Relaxed surfaces of ScSbS3 (Pna21)

Miller indices refer to the conventional cell with roughly a = 7.0 Å, b = 6.4 Å, c = 9.6 Å. A slab's termination, or an adsorbate's site, needn't be the most stable one. Unless it was free, the lattice is the bulk crystal's, which may come from another functional.

A (001) slab (24 S, 8 Sb and 8 Sc atoms), relaxed in r2SCAN with the first 20 atoms held:
40
Lattice="6.5321 0 0 0 7.1986 0 0 0 32.2537" pbc="T T F"
S 4.275 1.207 12.299
S 5.523 4.806 12.299
Sc 6.531 0.025 12.688
Sc 3.267 3.625 12.688
S 1.176 2.215 13.329
S 2.09 5.814 13.329
Sb 3.36 0.549 14.55
Sb 6.438 4.148 14.55
S 4.095 3.297 15.105
S 5.703 6.896 15.105
S 1.009 2.393 17.148
S 2.257 5.992 17.148
Sc 3.265 3.574 17.537
Sc 0.001 7.173 17.537
S 4.442 1.384 18.178
S 5.356 4.984 18.178
Sb 0.094 3.051 19.399
Sb 3.172 6.65 19.399
S 0.829 0.302 19.955
S 2.437 3.902 19.955
S 1.01 2.436 7.378
S 2.256 6.035 7.378
Sc 0.131 0.041 7.992
Sc 3.135 3.64 7.992
S 4.464 1.464 8.256
S 5.334 5.064 8.256
Sb 0.015 3.155 9.602
Sb 3.251 6.754 9.602
S 0.907 0.412 10.249
S 2.359 4.011 10.249
S 4.279 1.203 21.883
S 5.519 4.802 21.883
Sc 6.516 0.03 22.466
Sc 3.282 3.63 22.466
S 1.149 2.224 22.955
S 2.117 5.823 22.955
Sb 3.474 0.547 24.148
Sb 6.325 4.147 24.148
S 4.119 3.241 24.795
S 5.679 6.84 24.795

A (110) slab (36 S, 12 Sb and 12 Sc atoms), relaxed in r2SCAN with the first 26 atoms held:
60
Lattice="9.7205 0 0 0 9.6982 0 0 0 29.2734" pbc="T T F"
Sb 7.182 6.706 12.149
Sb 2.196 6.706 12.287
S 0.85 0.637 12.527
S 1.094 4.456 12.523
S 4.481 5.486 12.646
S 4.237 9.305 12.651
Sb 3.135 1.857 12.886
Sb 7.869 1.857 13.025
S 7.741 9.305 14.145
S 5.664 2.413 14.188
S 7.761 5.486 14.388
S 1.252 7.262 14.595
Sc 0.452 4.845 14.988
Sc 5.312 4.845 14.989
Sc 0.489 9.694 15.023
Sc 5.35 9.694 15.022
S 9.41 2.413 15.416
S 2.901 0.637 15.623
S 4.998 7.262 15.823
S 2.92 4.456 15.866
Sb 2.793 6.706 16.986
Sb 7.527 6.706 17.125
S 6.181 0.637 17.365
S 6.425 4.456 17.36
S 0.091 5.486 17.483
S 9.568 9.305 17.488
Sb 6.711 6.433 7.499
S 5.281 0.598 7.747
S 5.392 4.397 7.771
S 8.912 5.566 7.786
S 8.726 9.413 7.807
Sb 7.406 1.675 8.277
Sb 2.594 1.948 8.512
S 2.432 9.286 9.189
S 0.442 2.486 9.613
S 2.449 5.744 9.729
S 5.861 7.287 9.764
Sc 0.027 5.021 10.024
Sc 0.048 9.678 10.034
Sc 4.782 4.984 10.067
Sc 4.857 9.613 10.066
S 4.07 2.425 10.514
S 7.279 0.722 10.756
S 7.36 4.474 11.1
S 9.404 7.347 11.112
Sb 8.435 1.888 17.636
Sb 3.419 1.931 18.143
S 3.337 9.352 19.215
S 3.314 5.375 19.339
S 1.275 2.392 19.48
S 6.413 7.265 19.627
Sc 5.713 4.702 19.702
Sc 0.804 4.916 19.735
Sc 5.86 0.171 19.755
Sc 0.747 9.617 19.751
S 5.109 2.423 20.374
S 8.189 0.234 20.773
S 8.189 4.678 20.806
S 0.791 7.274 20.775
Sb 8.162 7.181 21.431

A (100) slab (24 S, 8 Sb and 8 Sc atoms), relaxed in r2SCAN:
40
Lattice="6.5321 0 0 0 9.6982 0 0 0 28.4665" pbc="T T F"
S 1.998 5.332 7.534
S 2.154 9.205 7.493
Sb 2.903 3.182 8.165
S 5.664 7.334 8.164
S 0.67 2.496 8.943
Sc 0.036 5.068 9.002
Sc 0.189 9.508 8.973
Sb 3.377 7.907 9.132
S 4.418 0.363 10.058
S 4.309 4.202 10.064
S 1.223 8.973 11.132
S 0.996 5.211 11.289
Sb 0.097 2.909 11.934
S 4.172 7.22 12.175
Sc 3.329 4.83 12.37
Sc 3.374 9.625 12.372
S 2.45 2.389 12.683
Sb 6.447 7.764 13.066
S 5.573 0.353 13.682
S 5.418 4.154 13.797
S 2.152 9.003 14.669
S 2.307 5.202 14.784
Sb 3.181 2.915 15.4
S 5.716 7.238 15.784
Sc 0.108 4.776 16.094
Sc 0.063 9.679 16.096
S 0.906 2.371 16.292
Sb 3.363 7.758 16.533
S 4.262 0.362 17.177
S 4.489 4.124 17.335
S 1.152 5.212 18.408
S 1.043 9.051 18.402
Sb 0.11 3.058 19.335
Sc 3.302 0.219 19.465
Sc 3.455 4.658 19.494
S 3.936 7.345 19.524
S 2.398 2.485 20.303
Sb 6.169 8.031 20.302
S 5.264 0.483 20.933
S 5.42 4.356 20.973
